Relaxed surfaces of Au5Cu9 (C2/m)

Miller indices refer to the conventional cell with roughly a = 27.2 Å, b = 3.9 Å, c = 5.3 Å, beta = 136.6°. A slab's termination, or an adsorbate's site, needn't be the most stable one. Unless it was free, the lattice is the bulk crystal's, which may come from another functional.

A (710) slab (20 Au and 36 Cu atoms), relaxed in RPBE:
56
Lattice="5.4653 0 0 -0.9778 16.7194 0 0 0 21.1109" pbc="T T F"
Au 2.691 1.546 7.041
Au 4.2 4.025 6.997
Au 0.235 6.461 7.037
Cu 1.518 4.014 7.143
Cu 0.021 1.527 7.178
Cu 3.024 6.488 7.199
Au 1.732 8.883 7.197
Cu 4.435 8.825 7.314
Au 4.464 13.518 7.264
Cu 0.323 15.916 7.302
Cu 3.127 15.877 7.29
Cu 0.405 11.211 7.393
Cu 3.062 11.196 7.372
Cu 1.731 13.454 7.363
Cu 2.983 3.233 9.341
Cu 4.43 5.619 9.342
Cu 1.465 0.771 9.357
Au 4.181 0.79 9.443
Au 0.227 3.208 9.377
Au 1.748 5.635 9.417
Cu 0.389 7.992 9.433
Cu 3.095 7.98 9.437
Cu 1.744 10.312 9.495
Au 4.475 10.334 9.534
Cu 0.36 12.709 9.548
Cu 3.103 12.677 9.494
Au 1.704 15.06 9.484
Cu 4.503 15.071 9.456
Au 1.806 2.373 11.627
Cu 3.15 4.725 11.563
Cu 0.407 4.756 11.617
Cu 1.765 7.121 11.616
Au 4.5 7.099 11.576
Cu 4.472 2.363 11.654
Cu 3.12 9.441 11.678
Cu 0.415 9.454 11.674
Au 1.762 11.799 11.694
Au 3.282 14.226 11.733
Au -0.671 16.643 11.668
Cu 4.545 11.815 11.769
Cu 0.527 14.2 11.77
Cu 2.045 16.663 11.754
Cu 1.778 3.98 13.748
Cu 0.448 6.238 13.739
Cu 3.105 6.223 13.718
Cu 3.187 1.517 13.809
Cu 0.382 1.556 13.821
Au 4.511 3.915 13.847
Cu 4.54 8.609 13.797
Au 1.778 8.55 13.914
Cu 0.486 10.946 13.912
Cu 3.489 15.907 13.933
Cu 1.992 13.42 13.968
Au 3.274 10.972 14.074
Au -0.69 13.409 14.113
Au 0.819 15.888 14.069

A (710) slab with H added as an adsorbate (20 Au, 36 Cu and 1 H atoms), relaxed in RPBE with the first 28 atoms held:
57
Lattice="5.4653 0 0 -0.9778 16.7194 0 0 0 21.1109" pbc="T T F"
Au 4.2 4.025 5.747
Au 2.691 1.546 5.791
Au 0.235 6.461 5.787
Cu 0.021 1.527 5.928
Cu 1.518 4.014 5.893
Cu 3.024 6.488 5.949
Au 1.732 8.883 5.947
Au 4.464 13.518 6.014
Cu 3.127 15.877 6.04
Cu 4.435 8.825 6.064
Cu 0.405 11.211 6.143
Cu 3.062 11.196 6.122
Cu 1.731 13.454 6.113
Cu 0.323 15.916 6.052
Cu 1.465 0.771 8.107
Au 0.227 3.208 8.127
Cu 2.983 3.233 8.091
Cu 4.43 5.619 8.092
Au 4.181 0.79 8.193
Au 1.748 5.635 8.167
Cu 0.389 7.992 8.183
Cu 3.095 7.98 8.187
Cu 1.744 10.312 8.245
Cu 3.103 12.677 8.244
Au 1.704 15.06 8.234
Cu 4.503 15.071 8.206
Au 4.475 10.334 8.284
Cu 0.36 12.709 8.298
Cu 3.132 4.726 10.311
Au 4.493 7.102 10.323
Au 1.782 2.364 10.428
Cu 4.446 2.39 10.374
Cu 0.397 4.763 10.358
Cu 1.758 7.125 10.363
Cu 3.112 9.447 10.424
Cu 0.408 9.458 10.421
Au 1.757 11.802 10.437
Au -0.689 16.65 10.408
Cu 4.531 11.83 10.511
Cu 0.497 14.191 10.509
Au 3.254 14.258 10.517
Cu 2.022 16.68 10.48
Cu 1.768 3.999 12.502
Cu 3.088 6.241 12.466
Cu 0.447 6.256 12.485
Cu 4.532 8.613 12.538
Cu 3.181 1.524 12.585
Cu 0.36 1.564 12.611
Au 4.502 3.962 12.573
Au 1.767 8.562 12.66
Cu 0.473 10.955 12.655
Cu 1.965 13.389 12.723
Cu 3.491 15.937 12.748
Au 3.267 10.969 12.824
Au 0.816 15.83 12.765
Au -0.723 13.402 12.874
H 4.501 0.818 13.478

A (710) slab with H added as an adsorbate (20 Au, 36 Cu and 1 H atoms), relaxed in RPBE with the first 28 atoms held:
57
Lattice="5.4653 0 0 -0.9778 16.7194 0 0 0 21.1109" pbc="T T F"
Au 4.2 4.025 5.747
Au 2.691 1.546 5.791
Au 0.235 6.461 5.787
Cu 0.021 1.527 5.928
Cu 1.518 4.014 5.893
Cu 3.024 6.488 5.949
Au 1.732 8.883 5.947
Au 4.464 13.518 6.014
Cu 3.127 15.877 6.04
Cu 4.435 8.825 6.064
Cu 0.405 11.211 6.143
Cu 3.062 11.196 6.122
Cu 1.731 13.454 6.113
Cu 0.323 15.916 6.052
Cu 1.465 0.771 8.107
Au 0.227 3.208 8.127
Cu 2.983 3.233 8.091
Cu 4.43 5.619 8.092
Au 4.181 0.79 8.193
Au 1.748 5.635 8.167
Cu 0.389 7.992 8.183
Cu 3.095 7.98 8.187
Cu 1.744 10.312 8.245
Cu 3.103 12.677 8.244
Au 1.704 15.06 8.234
Cu 4.503 15.071 8.206
Au 4.475 10.334 8.284
Cu 0.36 12.709 8.298
Au 1.83 2.358 10.323
Cu 3.148 4.698 10.323
Au 4.503 7.075 10.326
Cu 0.435 4.727 10.385
Cu 1.769 7.113 10.363
Cu 0.415 9.438 10.419
Cu 3.122 9.428 10.426
Au 1.763 11.79 10.437
Au -0.647 16.652 10.44
Cu 4.491 2.329 10.459
Cu 4.543 11.812 10.517
Cu 0.522 14.193 10.52
Au 3.281 14.231 10.487
Cu 2.071 16.681 10.539
Cu 0.471 6.209 12.484
Cu 3.081 6.189 12.457
Cu 4.541 8.578 12.539
Cu 3.136 1.533 12.648
Cu 0.437 1.562 12.646
Cu 1.784 3.871 12.589
Au 4.516 3.938 12.597
Cu 0.484 10.923 12.646
Au 1.777 8.531 12.663
Cu 1.987 13.372 12.713
Cu 3.506 15.938 12.676
Au 3.276 10.947 12.818
Au 0.843 15.812 12.819
Au -0.704 13.387 12.867
H 1.779 2.332 13.471

A (710) slab with H added as an adsorbate (20 Au, 36 Cu and 1 H atoms), relaxed in RPBE with the first 28 atoms held:
57
Lattice="5.4653 0 0 -0.9778 16.7194 0 0 0 21.1109" pbc="T T F"
Au 4.2 4.025 5.747
Au 2.691 1.546 5.791
Au 0.235 6.461 5.787
Cu 0.021 1.527 5.928
Cu 1.518 4.014 5.893
Cu 3.024 6.488 5.949
Au 1.732 8.883 5.947
Au 4.464 13.518 6.014
Cu 3.127 15.877 6.04
Cu 4.435 8.825 6.064
Cu 0.405 11.211 6.143
Cu 3.062 11.196 6.122
Cu 1.731 13.454 6.113
Cu 0.323 15.916 6.052
Cu 1.465 0.771 8.107
Au 0.227 3.208 8.127
Cu 2.983 3.233 8.091
Cu 4.43 5.619 8.092
Au 4.181 0.79 8.193
Au 1.748 5.635 8.167
Cu 0.389 7.992 8.183
Cu 3.095 7.98 8.187
Cu 1.744 10.312 8.245
Cu 3.103 12.677 8.244
Au 1.704 15.06 8.234
Cu 4.503 15.071 8.206
Au 4.475 10.334 8.284
Cu 0.36 12.709 8.298
Cu 3.148 4.72 10.319
Au 4.498 7.107 10.314
Au 1.785 2.373 10.424
Cu 4.444 2.39 10.362
Cu 0.38 4.753 10.369
Cu 1.762 7.122 10.36
Cu 3.118 9.445 10.427
Cu 0.415 9.453 10.421
Au 1.76 11.797 10.444
Au -0.701 16.658 10.431
Cu 4.542 11.812 10.517
Cu 0.519 14.204 10.511
Au 3.279 14.224 10.476
Cu 2.025 16.675 10.508
Cu 1.779 4.044 12.482
Cu 3.122 6.238 12.461
Cu 0.436 6.252 12.482
Cu 4.542 8.611 12.543
Cu 0.363 1.535 12.609
Cu 3.201 1.492 12.594
Au 4.512 3.944 12.638
Au 1.78 8.546 12.66
Cu 0.482 10.935 12.657
Cu 1.994 13.415 12.713
Cu 3.47 15.837 12.686
Au 3.272 10.969 12.824
Au 0.808 15.87 12.807
Au -0.686 13.391 12.865
H 4.51 2.201 13.518

A (710) slab with O2H added as an adsorbate (20 Au, 36 Cu, 1 H and 2 O atoms), relaxed in RPBE with the first 28 atoms held:
59
Lattice="5.4653 0 0 -0.9778 16.7194 0 0 0 21.1109" pbc="T T F"
Au 4.2 4.025 5.747
Au 2.691 1.546 5.791
Au 0.235 6.461 5.787
Cu 0.021 1.527 5.928
Cu 1.518 4.014 5.893
Cu 3.024 6.488 5.949
Au 1.732 8.883 5.947
Au 4.464 13.518 6.014
Cu 3.127 15.877 6.04
Cu 4.435 8.825 6.064
Cu 0.405 11.211 6.143
Cu 3.062 11.196 6.122
Cu 1.731 13.454 6.113
Cu 0.323 15.916 6.052
Cu 1.465 0.771 8.107
Au 0.227 3.208 8.127
Cu 2.983 3.233 8.091
Cu 4.43 5.619 8.092
Au 4.181 0.79 8.193
Au 1.748 5.635 8.167
Cu 0.389 7.992 8.183
Cu 3.095 7.98 8.187
Cu 1.744 10.312 8.245
Cu 3.103 12.677 8.244
Au 1.704 15.06 8.234
Cu 4.503 15.071 8.206
Au 4.475 10.334 8.284
Cu 0.36 12.709 8.298
Cu 3.142 4.732 10.295
Cu 0.407 4.772 10.348
Au 4.501 7.103 10.314
Au 1.787 2.378 10.406
Cu 4.456 2.38 10.403
Cu 1.767 7.126 10.357
Cu 0.416 9.45 10.416
Cu 3.12 9.439 10.421
Au 1.763 11.79 10.437
Cu 4.538 11.812 10.511
Cu 0.488 14.178 10.476
Au 3.256 14.242 10.507
Au -0.716 16.668 10.465
Cu 2.033 16.697 10.51
Cu 1.781 4.038 12.488
Cu 0.459 6.272 12.484
Cu 3.101 6.26 12.465
Cu 4.55 8.591 12.541
Cu 3.095 1.62 12.59
Cu 0.478 1.663 12.609
Au 4.512 4.014 12.552
Au 1.785 8.55 12.662
Cu 0.499 10.905 12.658
Cu 2.009 13.332 12.735
Au 0.829 15.74 12.698
Au 3.287 10.931 12.826
Cu 3.494 15.706 12.773
Au -0.673 13.311 12.868
O 4.535 0.79 13.794
O 4.644 0.98 15.318
H 3.781 0.607 15.586

A (710) slab with O2H added as an adsorbate (20 Au, 36 Cu, 1 H and 2 O atoms), relaxed in RPBE with the first 28 atoms held:
59
Lattice="5.4653 0 0 -0.9778 16.7194 0 0 0 21.1109" pbc="T T F"
Au 4.2 4.025 5.747
Au 2.691 1.546 5.791
Au 0.235 6.461 5.787
Cu 0.021 1.527 5.928
Cu 1.518 4.014 5.893
Cu 3.024 6.488 5.949
Au 1.732 8.883 5.947
Au 4.464 13.518 6.014
Cu 3.127 15.877 6.04
Cu 4.435 8.825 6.064
Cu 0.405 11.211 6.143
Cu 3.062 11.196 6.122
Cu 1.731 13.454 6.113
Cu 0.323 15.916 6.052
Cu 1.465 0.771 8.107
Au 0.227 3.208 8.127
Cu 2.983 3.233 8.091
Cu 4.43 5.619 8.092
Au 4.181 0.79 8.193
Au 1.748 5.635 8.167
Cu 0.389 7.992 8.183
Cu 3.095 7.98 8.187
Cu 1.744 10.312 8.245
Cu 3.103 12.677 8.244
Au 1.704 15.06 8.234
Cu 4.503 15.071 8.206
Au 4.475 10.334 8.284
Cu 0.36 12.709 8.298
Cu 3.133 4.724 10.313
Au 4.504 7.096 10.31
Cu 4.468 2.322 10.449
Au 1.8 2.385 10.416
Cu 0.442 4.76 10.37
Cu 1.769 7.139 10.353
Cu 0.415 9.448 10.418
Cu 3.125 9.438 10.425
Au 1.763 11.786 10.436
Au -0.651 16.645 10.433
Cu 4.544 11.804 10.518
Cu 0.515 14.18 10.506
Au 3.277 14.218 10.472
Cu 2.066 16.688 10.528
Au 4.512 3.988 12.523
Cu 0.451 6.282 12.479
Cu 3.109 6.273 12.457
Cu 4.546 8.604 12.539
Cu 0.317 1.46 12.641
Cu 3.211 1.451 12.637
Cu 1.785 4.068 12.58
Au 1.779 8.563 12.666
Cu 0.49 10.93 12.657
Cu 2 13.352 12.716
Cu 3.501 15.846 12.671
Au 3.28 10.951 12.828
Au 0.842 15.756 12.779
Au -0.699 13.36 12.867
O 1.756 2.361 13.808
O 1.867 2.296 15.329
H 1.014 2.709 15.571

A (710) slab with O2H added as an adsorbate (20 Au, 36 Cu, 1 H and 2 O atoms), relaxed in RPBE with the first 28 atoms held:
59
Lattice="5.4653 0 0 -0.9778 16.7194 0 0 0 21.1109" pbc="T T F"
Au 4.2 4.025 5.747
Au 2.691 1.546 5.791
Au 0.235 6.461 5.787
Cu 0.021 1.527 5.928
Cu 1.518 4.014 5.893
Cu 3.024 6.488 5.949
Au 1.732 8.883 5.947
Au 4.464 13.518 6.014
Cu 3.127 15.877 6.04
Cu 4.435 8.825 6.064
Cu 0.405 11.211 6.143
Cu 3.062 11.196 6.122
Cu 1.731 13.454 6.113
Cu 0.323 15.916 6.052
Cu 1.465 0.771 8.107
Au 0.227 3.208 8.127
Cu 2.983 3.233 8.091
Cu 4.43 5.619 8.092
Au 4.181 0.79 8.193
Au 1.748 5.635 8.167
Cu 0.389 7.992 8.183
Cu 3.095 7.98 8.187
Cu 1.744 10.312 8.245
Cu 3.103 12.677 8.244
Au 1.704 15.06 8.234
Cu 4.503 15.071 8.206
Au 4.475 10.334 8.284
Cu 0.36 12.709 8.298
Cu 4.432 2.334 10.365
Au 1.771 2.415 10.419
Cu 0.396 4.772 10.383
Cu 3.101 4.773 10.357
Cu 1.784 7.119 10.383
Au 4.522 7.091 10.36
Cu 3.137 9.448 10.404
Cu 0.423 9.461 10.396
Au 1.769 11.798 10.438
Au -0.676 16.637 10.406
Cu 4.549 11.816 10.518
Cu 0.52 14.195 10.516
Au 3.277 14.224 10.478
Cu 2.026 16.667 10.488
Au 4.446 3.83 12.499
Cu 0.426 6.286 12.543
Cu 4.569 8.698 12.526
Cu 0.335 1.501 12.571
Cu 3.148 1.472 12.56
Cu 1.719 3.856 12.618
Cu 3.262 6.35 12.551
Au 1.789 8.649 12.606
Cu 0.488 11.008 12.67
Cu 1.982 13.433 12.715
Cu 3.465 15.9 12.672
Au 3.281 11.029 12.845
Au 0.803 15.877 12.811
Au -0.7 13.436 12.874
O 1.288 5.211 14.035
O 2.596 5.873 14.555
H 2.209 6.651 15.005
